Relaxed structures from a DFT study of a Si vacancy near the interface of SiO2 on Si(110)

They can include metastable forms and reference structures, such as a clean host or a free molecule. Learned potentials proposed many of the starting structures, and made any amorphous part.

A periodic cell (H12O146Si303, charge +1, net moment 1 μB), relaxed in HSE06:
461
Lattice="10.8886 11.5491 0 -10.8886 11.5491 0 -0.1241 0.8352 31.0585" pbc="T T T"
Si 1.543 4.09 0.551
Si -9.365 11.863 0.635
Si 1.528 15.639 0.554
Si -2.919 17.642 0.624
Si 2.879 6.048 0.69
Si -2.928 6.088 0.666
Si 1.446 7.895 0.699
Si -8.146 9.868 0.745
Si 2.729 9.866 0.746
Si 1.508 11.861 0.657
Si -2.952 13.72 0.676
Si 7.93 13.716 0.667
Si 2.871 17.593 0.701
Si 1.454 19.451 0.695
Si -2.825 9.931 0.832
Si 8.065 9.938 0.803
Si -7.965 13.747 0.802
Si 2.91 13.746 0.801
Si -4.204 8.037 0.886
Si 6.692 8.04 0.854
Si -4.253 11.771 0.874
Si 6.626 11.769 0.862
Si -4.203 15.695 0.871
Si 6.676 15.689 0.882
Si 0.036 4.122 2.445
Si 0.019 0.301 2.503
Si -1.375 2.206 2.459
Si -1.365 6.043 2.471
Si 0.011 11.85 2.529
Si -1.382 13.755 2.493
Si 0.029 15.671 2.455
Si -1.367 17.596 2.452
Si -0.002 7.96 2.573
Si -1.343 9.91 2.642
Si -0.001 19.512 2.564
Si -1.342 21.462 2.616
Si 4.082 6.043 2.713
Si -6.883 9.889 2.732
Si 3.998 9.884 2.727
Si 4.071 17.59 2.724
Si -5.506 7.994 2.804
Si 5.391 7.997 2.781
Si -5.53 11.804 2.806
Si 5.345 11.802 2.791
Si -6.815 13.762 2.817
Si 4.059 13.761 2.818
Si -5.47 15.677 2.808
Si 5.404 15.674 2.812
Si 1.294 4.133 4.483
Si -2.696 6.047 4.475
Si 1.303 7.967 4.55
Si -9.59 11.837 4.516
Si 1.292 11.837 4.536
Si -2.695 13.753 4.52
Si 8.19 13.751 4.467
Si 1.283 15.681 4.497
Si -2.693 17.601 4.466
Si 1.301 19.521 4.545
Si 2.662 6.048 4.57
Si -4.056 7.973 4.621
Si 6.834 7.978 4.607
Si -8.249 9.905 4.607
Si -2.702 9.902 4.579
Si 2.634 9.902 4.607
Si 8.188 9.906 4.556
Si -4.058 11.825 4.614
Si 6.825 11.825 4.592
Si -8.248 13.762 4.632
Si 2.632 13.762 4.637
Si -4.042 15.68 4.627
Si 6.842 15.676 4.62
Si 2.65 17.597 4.578
Si -1.385 2.203 6.43
Si -0.035 4.133 6.432
Si -1.388 6.056 6.441
Si -1.388 17.61 6.438
Si -0.03 0.282 6.461
Si 4.065 6.049 6.473
Si -5.465 7.975 6.508
Si -0.03 7.972 6.488
Si 5.424 7.98 6.497
Si -6.825 9.909 6.492
Si -1.378 9.901 6.512
Si 4.054 9.908 6.49
Si -5.456 11.837 6.508
Si -0.036 11.832 6.486
Si 5.424 11.833 6.487
Si -6.826 13.759 6.505
Si -1.389 13.753 6.509
Si 4.058 13.76 6.505
Si -5.45 15.677 6.51
Si -0.041 15.682 6.453
Si 5.43 15.679 6.502
Si 4.055 17.597 6.476
Si -0.029 19.528 6.483
Si -1.379 21.454 6.492
Si 1.342 4.133 8.358
Si -2.761 6.06 8.364
Si 2.713 6.051 8.398
Si -4.121 7.982 8.434
Si 1.352 7.978 8.4
Si 6.764 7.984 8.426
Si -8.17 9.912 8.423
Si -2.759 9.905 8.418
Si 2.699 9.912 8.421
Si 8.128 9.905 8.398
Si -9.538 11.831 8.381
Si -4.108 11.838 8.436
Si 1.336 11.841 8.405
Si 6.77 11.831 8.408
Si -8.183 13.759 8.415
Si 2.701 13.759 8.418
Si 8.131 13.755 8.355
Si -4.107 15.677 8.432
Si 1.331 15.676 8.379
Si 6.774 15.681 8.419
Si -2.762 17.61 8.363
Si 2.7 17.6 8.401
Si 1.355 19.533 8.396
Si -2.745 13.757 8.48
Si -1.387 2.205 10.268
Si -0.037 4.139 10.268
Si -1.39 6.068 10.275
Si 4.069 6.053 10.33
Si -0.022 7.986 10.315
Si -1.378 9.914 10.322
Si -10.918 11.828 10.293
Si -0.032 11.843 10.335
Si 5.411 11.831 10.327
Si -6.833 13.757 10.34
Si 4.053 13.757 10.337
Si -5.46 15.671 10.349
Si -0.033 15.677 10.31
Si 5.413 15.682 10.335
Si -1.382 17.607 10.269
Si 4.052 17.605 10.326
Si -0.019 19.529 10.31
Si -1.381 21.45 10.301
Si -5.472 7.984 10.363
Si 5.408 7.991 10.356
Si -6.815 9.918 10.361
Si 4.04 9.916 10.357
Si -5.451 11.848 10.36
Si -1.4 13.76 10.47
Si 1.307 4.142 12.199
Si -2.744 6.07 12.199
Si 2.672 6.062 12.219
Si -2.722 9.919 12.247
Si 8.161 9.906 12.227
Si -9.576 11.817 12.229
Si 6.792 11.819 12.225
Si -8.24 13.755 12.221
Si 2.675 13.755 12.241
Si 8.14 13.754 12.188
Si 1.315 15.676 12.233
Si 6.793 15.687 12.233
Si -2.735 17.616 12.191
Si 2.686 17.603 12.24
Si 1.333 19.53 12.245
Si -4.09 8.007 12.273
Si 1.322 7.996 12.258
Si 6.796 7.991 12.261
Si -8.204 9.907 12.263
Si 2.669 9.926 12.285
Si -4.077 11.844 12.282
Si 1.291 11.853 12.275
Si -4.073 15.678 12.258
Si -2.712 13.765 12.529
Si -1.38 2.198 14.09
Si -0.048 4.135 14.118
Si -1.401 6.077 14.118
Si 4.044 6.112 14.135
Si -5.518 11.823 14.123
Si 5.426 11.826 14.135
Si -6.868 13.728 14.116
Si 4.085 13.74 14.113
Si -5.548 15.668 14.075
Si 5.417 15.672 14.139
Si -1.354 17.616 14.081
Si 4.111 17.64 14.107
Si -5.462 8.019 14.194
Si -0.031 7.991 14.188
Si 5.423 8 14.182
Si -6.879 9.896 14.22
Si -1.386 9.921 14.18
Si 4.049 9.908 14.199
Si -0.045 11.867 14.238
Si -0.007 15.671 14.191
Si -0.011 19.544 14.181
Si -1.394 21.444 14.165
Si -0.033 23.374 14.161
Si -1.381 13.799 14.676
Si 1.436 4.109 15.944
Si 1.567 15.713 15.926
Si -2.777 17.624 15.932
Si -2.839 6.064 15.971
Si 2.686 6.068 16.028
Si -2.837 9.934 16.029
Si 8.074 9.9 16.046
Si -4.221 11.809 16.037
Si 8.201 13.747 16.02
Si 6.778 15.645 16.046
Si -4.332 15.894 16.015
Si 2.78 17.674 16.009
Si 1.288 7.978 16.147
Si 2.7 9.876 16.145
Si 1.4 11.83 16.077
Si 6.773 11.847 16.051
Si -9.578 11.852 16.102
Si -8.141 13.724 16.066
Si 2.809 13.726 16.059
Si 1.31 19.528 16.141
Si -4.209 8.002 16.192
Si 6.668 7.988 16.181
Si -8.224 9.913 16.175
Si -1.178 13.938 17.455
Si -1.36 17.511 17.75
Si 0.147 4.209 17.838
Si -1.414 5.947 17.781
Si 0.239 15.795 17.77
Si -1.263 2.335 17.916
Si -1.491 9.98 17.911
Si -0.06 11.832 17.908
Si -1.479 21.518 17.947
Si 3.995 5.985 17.966
Si -0.244 7.973 17.967
Si -5.447 11.794 18.019
Si 5.455 11.791 18.001
Si -6.802 13.713 18.014
Si 4.137 13.734 18.01
Si -5.461 15.628 18.035
Si 5.463 15.663 18.007
Si 4.039 17.537 17.967
Si -0.204 19.529 17.975
Si -0.058 23.378 18.035
Si 3.956 9.991 18.145
Si -5.606 7.942 18.177
Si 5.248 7.944 18.155
Si -6.922 9.968 18.173
O -2.409 14.386 18.489
O -2.297 17.061 19.033
O -2.3 5.516 19.108
O 8.584 14.315 19.117
H 3.22 13.741 19.186
H -7.696 13.758 19.205
O 0.953 4.377 19.277
O 3.11 5.871 19.336
O -2.334 10.126 19.318
O 8.54 10.087 19.342
O -4.467 11.694 19.328
O 0.758 11.706 19.338
O 6.428 11.681 19.319
O 0.962 15.857 19.263
O 3.055 17.457 19.277
O -10.048 11.599 19.393
O -4.484 15.648 19.359
O 6.374 15.69 19.383
O -7.783 10.29 19.549
O 3.021 10.339 19.465
Si -2.869 15.613 19.48
O -4.796 7.669 19.598
O 6.063 7.659 19.565
Si -2.931 4.144 19.701
Si 1.862 5.344 20.21
Si 0.231 7.953 20.25
Si -3.443 10.842 20.242
Si 1.875 16.848 20.182
Si 1.664 10.732 20.281
Si 7.429 10.826 20.25
Si 0.258 19.447 20.263
Si -9.155 10.644 20.354
O 1.049 6.632 20.734
O 0.947 9.342 20.666
O 1.001 18.083 20.743
O 1.041 20.786 20.718
H -1.084 7.921 20.911
H -1.07 19.479 20.893
O -2.349 15.419 20.989
Si -4.76 8.175 21.129
Si 6.083 8.161 21.098
O -4.19 9.686 21.082
O 6.657 9.671 21.072
O -2.585 4.122 21.249
O -2.791 11.885 21.283
O 8.076 11.868 21.298
O 2.478 16.047 21.431
O 2.379 4.518 21.481
O -8.999 11.415 21.748
O 1.872 11.495 21.673
O -6.237 8.224 21.798
O 4.601 8.213 21.758
O -3.959 18.7 22.044
O -3.892 7.192 22.094
O -6.041 15.453 22.24
O -7.915 13.628 22.319
O 3.029 13.642 22.344
O 4.923 15.475 22.335
Si -7.627 15.203 22.493
Si 3.325 15.218 22.505
Si -2.142 16.05 22.473
O -1.742 17.627 22.557
Si -2.178 4.569 22.725
O -4.363 13.491 22.715
O -1.71 6.125 22.812
Si 7.674 12.332 22.797
Si -3.226 12.354 22.772
O 6.571 13.503 22.797
Si -8.872 12.491 22.944
Si 2.02 12.519 22.911
Si -4.863 14.931 23.229
O -0.966 15.239 23.2
O -3.574 15.901 23.227
Si -2.786 18.713 23.18
O -0.958 3.673 23.251
Si -2.783 7.243 23.295
O 0.645 1.629 23.447
Si -6.426 8.329 23.406
Si 4.431 8.313 23.369
O 0.644 13.205 23.408
Si 6.053 14.918 23.367
O -2.476 20.308 23.381
O -2.457 8.833 23.459
O -3.882 11.118 23.538
O 7.021 11.076 23.534
O -3.554 4.338 23.564
O -1.934 12.839 23.576
O 8.981 12.79 23.595
O 3.219 9.285 23.743
O -7.648 9.293 23.769
Si -0.726 2.252 23.991
O 2.923 4.006 24.042
O 4.067 6.849 23.971
O 5.829 8.845 24
Si -0.727 13.827 23.957
O 2.918 15.59 24.035
O 4.103 18.41 24.001
O -5.042 8.88 24.051
Si 7.245 9.619 24.149
Si -3.643 9.687 24.2
O -8.222 11.77 24.241
O 2.645 11.76 24.197
O 0.794 10.029 24.614
O 0.81 21.582 24.623
H 0.383 9.169 24.683
Si 2.388 10.254 24.737
O -5.512 14.878 24.721
O -2.986 18.259 24.739
H 0.409 20.714 24.651
Si -8.486 10.256 24.763
O 5.315 14.793 24.81
O -3.05 6.817 24.854
Si -6.96 15.336 25.303
Si 3.873 15.329 25.327
Si 3.595 6.684 25.516
Si 3.599 18.231 25.535
O -0.797 2.51 25.592
O -0.781 14.068 25.563
O 1.997 18.489 25.643
O 1.996 6.938 25.653
O 7.627 9.834 25.703
O -3.266 9.933 25.747
O -0.599 7.144 25.943
O -0.597 18.666 25.928
Si -2.072 17.974 26.05
O 4.012 5.219 26.055
Si -2.075 6.46 26.102
O -1.818 16.387 26.146
O 3.992 16.761 26.077
O -1.813 4.868 26.156
H 6.747 12.193 26.176
O 4.368 7.829 26.337
O -7.994 10.018 26.291
O 2.9 10.027 26.262
H -4.212 12.249 26.284
O -7.537 14.208 26.291
O 3.235 14.219 26.293
O -6.528 7.82 26.377
Si 0.808 7.025 26.742
Si 6.826 10.836 26.715
Si 0.808 18.561 26.733
Si -1.421 3.425 26.771
Si -4.097 10.88 26.783
Si -1.412 14.954 26.762
O 5.357 10.241 26.926
Si 4.102 9.264 27.035
O -5.548 10.238 26.966
Si -6.798 9.256 27.071
O -2.756 7.028 27.449
O -2.798 18.555 27.372
O -2.732 14.32 27.463
O 8.14 14.345 27.461
O -9.457 12.84 27.583
O 1.393 12.834 27.619
O 0.88 5.758 27.708
O 1.02 8.301 27.695
Si -8.183 13.822 27.712
Si 2.663 13.817 27.737
O 0.892 17.293 27.697
O 1.016 19.835 27.688
O -0.378 3.565 28.001
O -0.377 15.109 27.997
O -3.38 10.865 28.228
O 7.541 10.861 28.16
O -0.999 12.01 28.393
O 9.919 12.017 28.362
O 2.217 3.63 28.451
O -1.184 9.414 28.541
O 2.199 15.167 28.507
O -1.17 20.97 28.533
Si 0.829 4.44 28.609
O -7.014 8.886 28.634
O 3.888 8.891 28.598
O -7.102 13.041 28.631
O 3.775 13.041 28.62
Si 0.817 15.992 28.621
O -3.482 16.493 28.729
O -3.495 4.955 28.752
Si -3.468 6.551 28.811
Si -10.292 12.108 28.755
Si 0.564 12.103 28.791
Si -3.405 14.899 28.82
Si 7.463 14.909 28.819
Si -3.474 18.091 28.763
O -4.978 7.131 28.89
Si 0.378 9.167 28.88
Si -1.943 10.794 28.911
Si 8.962 10.809 28.876
O -4.925 14.392 28.914
O 5.942 14.405 28.906
O -4.986 18.666 28.861
Si 0.392 20.721 28.867
O 1.157 22.146 28.922
O 1.134 10.596 28.958
Si 4.766 7.988 29.621
Si -6.126 7.986 29.651
Si -6.067 13.611 29.728
Si 4.81 13.609 29.719
O -2.599 6.991 30.118
O -2.559 14.48 30.15
O 8.312 14.473 30.14
O -2.603 18.544 30.069
O 0.607 4.82 30.164
O -10.158 12.86 30.185
O 0.693 12.858 30.218
O 0.579 16.39 30.171
O 0.503 8.491 30.339
O 0.516 20.058 30.331
O 3.756 7.014 30.434
O -2.062 10.875 30.513
O 8.812 10.909 30.475
O 3.76 18.547 30.454
O 5.525 8.983 30.638
O -5.363 12.448 30.6
O 5.528 12.446 30.58
O -5.374 8.982 30.672
H -7.323 10.704 30.667
H 3.551 10.707 30.666
O -6.886 14.584 30.724
O 3.993 14.569 30.729
H -5.298 16.569 30.809
H 5.587 16.574 30.814

A periodic cell (H12O146Si303), relaxed in HSE06:
461
Lattice="10.8886 11.5491 0 -10.8886 11.5491 0 -0.1241 0.8352 31.0585" pbc="T T T"
Si 1.541 4.092 0.547
Si -9.366 11.863 0.637
Si 1.527 15.637 0.555
Si -2.917 17.641 0.625
Si 2.88 6.049 0.69
Si -2.928 6.09 0.663
Si 1.446 7.896 0.702
Si 1.509 11.862 0.661
Si -2.952 13.72 0.679
Si 7.932 13.717 0.668
Si 2.87 17.592 0.704
Si 1.454 19.451 0.699
Si -8.146 9.869 0.751
Si -2.827 9.933 0.834
Si 2.73 9.866 0.75
Si 8.066 9.936 0.805
Si -7.966 13.749 0.8
Si 2.912 13.746 0.803
Si -4.206 8.039 0.884
Si 6.693 8.039 0.856
Si -4.256 11.773 0.878
Si 6.629 11.768 0.864
Si -4.203 15.695 0.875
Si 6.677 15.689 0.881
Si 0.036 4.124 2.444
Si 0.019 0.301 2.505
Si -1.375 2.206 2.46
Si -1.366 6.045 2.47
Si 0.011 11.851 2.531
Si -1.384 13.755 2.499
Si 0.03 15.67 2.458
Si -1.368 17.595 2.456
Si -0.002 7.961 2.577
Si -1.345 9.911 2.644
Si -0.001 19.511 2.567
Si -1.342 21.461 2.618
Si 4.081 6.043 2.715
Si -6.883 9.89 2.737
Si 4 9.884 2.731
Si 4.071 17.59 2.725
Si -5.506 7.995 2.804
Si 5.392 7.996 2.783
Si -5.53 11.806 2.812
Si 5.347 11.802 2.792
Si -6.817 13.764 2.817
Si 4.061 13.761 2.819
Si -5.47 15.678 2.814
Si 5.406 15.675 2.813
Si 1.292 4.134 4.484
Si -2.696 6.049 4.477
Si -9.591 11.837 4.518
Si 1.293 11.837 4.539
Si -2.695 13.753 4.53
Si 8.19 13.751 4.469
Si 1.283 15.681 4.499
Si -2.692 17.599 4.473
Si 2.662 6.048 4.575
Si -4.057 7.975 4.623
Si 1.302 7.967 4.555
Si 6.833 7.975 4.61
Si -8.249 9.905 4.613
Si -2.701 9.904 4.585
Si 2.636 9.902 4.611
Si 8.188 9.904 4.559
Si -4.06 11.827 4.624
Si 6.825 11.824 4.594
Si -8.248 13.763 4.634
Si 2.635 13.762 4.639
Si -4.044 15.679 4.636
Si 6.843 15.677 4.622
Si 2.652 17.597 4.581
Si 1.3 19.52 4.55
Si -1.386 2.203 6.432
Si -0.037 4.135 6.434
Si -1.389 6.06 6.443
Si -1.389 17.606 6.447
Si -0.033 0.28 6.463
Si 4.063 6.046 6.481
Si -5.466 7.98 6.511
Si -0.029 7.975 6.495
Si 5.424 7.975 6.502
Si -6.827 9.911 6.5
Si -1.378 9.905 6.52
Si 4.055 9.905 6.495
Si -5.456 11.839 6.521
Si -0.033 11.834 6.491
Si 5.425 11.831 6.489
Si -6.829 13.76 6.51
Si -1.39 13.753 6.521
Si 4.061 13.759 6.506
Si -5.45 15.675 6.523
Si -0.038 15.68 6.457
Si 5.431 15.681 6.504
Si 4.056 17.6 6.48
Si -0.029 19.524 6.49
Si -1.38 21.45 6.495
Si 1.337 4.135 8.361
Si 2.712 6.05 8.409
Si -2.764 6.069 8.365
Si -4.121 7.992 8.437
Si 1.352 7.979 8.41
Si 6.764 7.973 8.431
Si -8.173 9.913 8.433
Si -2.757 9.914 8.428
Si 2.703 9.909 8.428
Si 8.125 9.895 8.399
Si -9.545 11.83 8.384
Si 1.342 11.84 8.409
Si 6.774 11.826 8.408
Si -8.19 13.759 8.418
Si 2.707 13.759 8.42
Si 8.129 13.756 8.355
Si 1.336 15.675 8.382
Si 6.777 15.686 8.419
Si -2.758 17.601 8.376
Si 2.703 17.602 8.407
Si 1.353 19.531 8.406
Si -4.114 11.842 8.455
Si -2.741 13.758 8.499
Si -4.112 15.674 8.454
Si -1.393 2.206 10.27
Si -0.051 4.147 10.266
Si 4.061 6.047 10.346
Si -1.396 6.079 10.278
Si -0.021 7.994 10.328
Si -1.376 9.923 10.334
Si -0.02 11.845 10.342
Si 5.418 11.824 10.328
Si 10.842 11.819 10.289
Si -6.849 13.758 10.347
Si 4.07 13.757 10.332
Si -0.023 15.675 10.315
Si 5.42 15.689 10.335
Si -1.384 17.598 10.29
Si 4.062 17.616 10.329
Si -0.02 19.522 10.323
Si -1.39 21.438 10.305
Si -5.469 7.998 10.368
Si 5.414 7.975 10.363
Si -6.824 9.923 10.376
Si 4.052 9.904 10.36
Si -5.458 11.855 10.384
Si -5.464 15.664 10.377
Si -1.393 13.76 10.492
Si 1.285 4.156 12.197
Si -2.747 6.086 12.204
Si 2.672 6.06 12.246
Si 8.154 9.886 12.232
Si -9.603 11.81 12.225
Si 6.797 11.809 12.227
Si -8.289 13.756 12.205
Si 2.702 13.756 12.236
Si 8.134 13.753 12.189
Si 1.35 15.68 12.222
Si 6.797 15.697 12.234
Si -2.74 17.581 12.213
Si 2.703 17.617 12.245
Si -4.087 8.03 12.279
Si 1.318 7.999 12.275
Si 6.796 7.963 12.273
Si -8.213 9.913 12.284
Si -2.723 9.947 12.261
Si 2.692 9.911 12.291
Si 1.332 11.846 12.264
Si -4.087 11.866 12.314
Si -4.098 15.653 12.303
Si 1.322 19.524 12.268
Si -2.691 13.768 12.564
Si -1.388 2.201 14.091
Si -0.065 4.147 14.121
Si -1.407 6.102 14.127
Si 5.433 11.812 14.137
Si -6.92 13.739 14.08
Si 4.107 13.74 14.112
Si 5.423 15.686 14.14
Si -1.388 17.555 14.128
Si 4.128 17.663 14.117
Si 4.056 6.062 14.153
Si -0.049 8.024 14.207
Si 5.429 7.954 14.199
Si -5.458 8.056 14.201
Si -6.876 9.929 14.235
Si 4.073 9.879 14.21
Si -1.396 9.978 14.204
Si -5.534 11.873 14.162
Si 0.011 11.87 14.22
Si -5.546 15.627 14.152
Si 0.039 15.674 14.171
Si -0.046 19.504 14.198
Si -1.406 21.421 14.172
Si -0.058 23.363 14.158
Si -1.288 13.796 14.682
Si 1.428 4.112 15.936
Si 1.593 15.716 15.92
Si -2.862 17.297 15.943
Si 2.688 6.063 16.042
Si -2.852 6.155 15.974
Si 8.051 9.815 16.043
Si -2.879 10.226 16.031
Si 6.785 11.81 16.047
Si 8.186 13.754 16.015
Si -4.218 15.197 16.03
Si 6.786 15.693 16.043
Si 2.789 17.683 16.013
Si 1.434 11.821 16.073
Si -9.597 11.854 16.089
Si -4.219 12.309 16.05
Si -8.16 13.72 16.06
Si 2.829 13.726 16.053
Si 1.297 19.52 16.141
Si 6.71 7.82 16.176
Si 1.289 7.978 16.152
Si -4.184 8.169 16.184
Si -8.248 9.913 16.171
Si 2.719 9.864 16.15
Si -1.104 13.933 17.44
Si -1.383 17.445 17.718
Si 0.133 4.218 17.822
Si -1.42 5.97 17.774
Si 0.278 15.794 17.775
Si -1.274 2.339 17.905
Si -0.276 8.013 17.946
Si -1.501 10.047 17.891
Si -0.009 11.845 17.916
Si -0.246 19.487 17.947
Si -1.49 21.497 17.931
Si 4.03 5.932 17.96
Si 5.463 11.777 17.993
Si -5.483 11.865 17.995
Si 4.159 13.733 18
Si -5.47 15.562 17.994
Si 5.466 15.678 17.999
Si 4.061 17.566 17.961
Si -0.08 23.371 18.015
Si 5.266 7.895 18.135
Si -6.915 10.002 18.143
Si 3.987 9.959 18.142
Si -6.903 13.725 18.073
Si -5.594 7.986 18.154
O -2.352 14.353 18.475
O -2.276 17.022 19.047
O -2.3 5.526 19.104
O 8.579 14.321 19.114
H -7.858 13.742 19.216
H 3.243 13.742 19.177
O 0.938 4.382 19.263
O 3.137 5.829 19.334
O 8.54 10.072 19.337
O -2.335 10.17 19.311
O -4.494 11.71 19.303
O 0.827 11.712 19.336
O 6.433 11.676 19.317
O -4.473 15.579 19.322
O 1.031 15.863 19.253
O 3.098 17.505 19.292
O -10.064 11.604 19.373
O 6.373 15.703 19.381
O -7.765 10.338 19.527
O 3.063 10.3 19.478
Si -2.863 15.568 19.459
O 6.066 7.636 19.564
O -4.788 7.698 19.579
Si -2.931 4.154 19.692
Si 1.864 5.342 20.186
Si 0.229 7.97 20.225
Si 7.431 10.812 20.242
Si -3.463 10.873 20.218
Si 1.911 16.873 20.176
Si 0.254 19.44 20.232
Si -9.154 10.653 20.319
Si 1.706 10.72 20.28
O 1.059 20.78 20.65
O 1.057 6.647 20.684
O 0.955 9.347 20.663
O 1.011 18.09 20.732
H -1.074 7.929 20.913
H -1.055 19.49 20.902
O -2.363 15.378 20.983
Si 6.08 8.149 21.088
Si -4.751 8.195 21.11
O -4.192 9.71 21.07
O 6.659 9.659 21.068
O -2.59 4.129 21.243
O -2.821 11.916 21.269
O 8.078 11.852 21.296
O 2.506 16.079 21.437
O 2.346 4.524 21.482
O -9.017 11.406 21.731
O 1.909 11.478 21.679
O -6.226 8.228 21.792
O 4.6 8.213 21.756
O -3.97 18.692 22.048
O -3.879 7.211 22.075
O -6.062 15.459 22.236
O -7.931 13.628 22.303
O 3.015 13.656 22.341
O 4.933 15.468 22.339
Si -7.649 15.205 22.481
Si 3.332 15.226 22.504
Si -2.154 16.033 22.452
O -1.751 17.611 22.538
Si -2.176 4.567 22.718
O -4.392 13.488 22.73
O -1.709 6.123 22.812
Si 7.676 12.32 22.791
Si -3.246 12.361 22.764
O 6.571 13.49 22.798
Si -8.881 12.483 22.924
Si 2.021 12.518 22.906
O -0.955 3.669 23.241
Si -4.882 14.938 23.222
O -0.976 15.233 23.195
O -3.585 15.898 23.215
Si -2.786 18.698 23.169
Si -2.78 7.248 23.284
O 0.641 1.618 23.445
Si -6.416 8.326 23.398
Si 4.435 8.315 23.364
O 0.631 13.188 23.393
Si 6.061 14.907 23.368
O -2.471 20.293 23.375
O -2.448 8.836 23.46
O -3.887 11.116 23.529
O 7.026 11.065 23.535
O -3.546 4.327 23.566
O -1.952 12.839 23.572
O 8.979 12.786 23.593
O 3.232 9.298 23.745
O -7.642 9.285 23.764
Si -0.736 13.819 23.946
Si -0.728 2.249 23.983
O 2.902 3.999 24.034
O 4.057 6.854 23.967
O 5.833 8.835 24.004
O 2.928 15.593 24.037
O 4.112 18.408 23.997
O -5.035 8.876 24.052
Si 7.251 9.605 24.143
Si -3.639 9.689 24.195
O -8.222 11.763 24.22
O 2.645 11.775 24.205
H 0.409 9.158 24.624
O 0.803 10.029 24.616
H 0.423 20.699 24.617
O 0.815 21.571 24.619
Si 2.396 10.264 24.737
O -5.525 14.896 24.719
O -2.978 18.248 24.733
O -3.056 6.819 24.844
Si -8.48 10.253 24.751
O 5.323 14.786 24.813
Si -6.98 15.34 25.294
Si 3.884 15.328 25.327
Si 3.58 6.69 25.509
Si 3.606 18.229 25.529
O -0.8 2.513 25.585
O 1.982 6.955 25.642
O -0.782 14.059 25.556
O 2.003 18.48 25.642
O 7.637 9.82 25.698
O -3.262 9.941 25.742
O -0.61 7.146 25.944
O -0.592 18.66 25.928
Si -2.068 17.968 26.045
O 3.981 5.222 26.051
Si -2.086 6.462 26.094
O -1.812 16.382 26.148
O 4.006 16.761 26.076
O -1.822 4.869 26.152
H 6.762 12.181 26.17
O 4.357 7.826 26.338
O -7.986 10.023 26.281
O 2.905 10.037 26.264
H -4.22 12.252 26.277
O -7.545 14.208 26.286
O 3.242 14.221 26.295
O -6.526 7.82 26.374
Si 0.799 7.032 26.737
Si 6.837 10.823 26.707
Si 0.813 18.558 26.731
Si -1.424 3.427 26.765
Si -4.096 10.884 26.777
Si -1.407 14.946 26.757
O 5.365 10.233 26.916
Si 4.104 9.265 27.032
O -5.541 10.233 26.969
Si -6.796 9.256 27.066
O -2.769 7.029 27.441
O -2.796 18.549 27.368
O -2.726 14.317 27.466
O 8.142 14.345 27.46
O -9.459 12.84 27.584
O 1.399 12.833 27.619
O 0.885 5.76 27.696
O 1.013 8.301 27.699
Si -8.185 13.822 27.71
Si 2.669 13.817 27.737
O 0.895 17.292 27.699
O 1.023 19.832 27.685
O -0.379 3.571 27.994
O -0.369 15.102 27.991
O 7.546 10.848 28.156
O -3.376 10.878 28.221
O 2.215 3.631 28.45
O -0.995 12.014 28.394
O 9.92 12.011 28.363
O -1.188 9.419 28.545
O 2.205 15.166 28.507
O -1.164 20.964 28.533
Si 0.829 4.445 28.603
O -7.015 8.886 28.629
O 3.894 8.897 28.597
O -7.101 13.044 28.627
O 3.779 13.039 28.62
Si 0.82 15.988 28.62
O -3.494 4.955 28.749
O -3.483 16.491 28.728
Si -3.473 6.551 28.808
Si -10.291 12.105 28.756
Si 0.569 12.104 28.792
Si -3.401 14.897 28.821
Si 7.466 14.91 28.819
Si -3.472 18.089 28.761
O -4.984 7.128 28.889
Si 0.374 9.169 28.884
Si -1.943 10.802 28.911
Si 8.965 10.801 28.876
O -4.922 14.388 28.915
O 5.944 14.405 28.907
O -4.984 18.667 28.858
Si 0.399 20.717 28.865
O 1.162 22.144 28.919
O 1.135 10.596 28.959
Si -6.129 7.987 29.649
Si 4.768 7.99 29.62
Si -6.067 13.611 29.727
Si 4.813 13.607 29.72
O -2.603 6.993 30.113
O 8.314 14.474 30.14
O -2.603 18.541 30.068
O 0.607 4.826 30.157
O -10.159 12.856 30.186
O 0.698 12.859 30.219
O -2.558 14.481 30.153
O 0.58 16.385 30.17
O 0.5 8.494 30.342
O 0.523 20.056 30.33
O 3.757 7.018 30.433
O -2.066 10.885 30.512
O 8.812 10.902 30.474
O 3.756 18.55 30.453
O 5.53 8.984 30.637
O -5.367 12.45 30.603
O 5.532 12.445 30.579
O -5.374 8.984 30.668
H -7.325 10.702 30.671
H 3.549 10.707 30.668
O -6.888 14.586 30.72
O 3.995 14.567 30.73
H -5.298 16.569 30.812
H 5.589 16.573 30.813
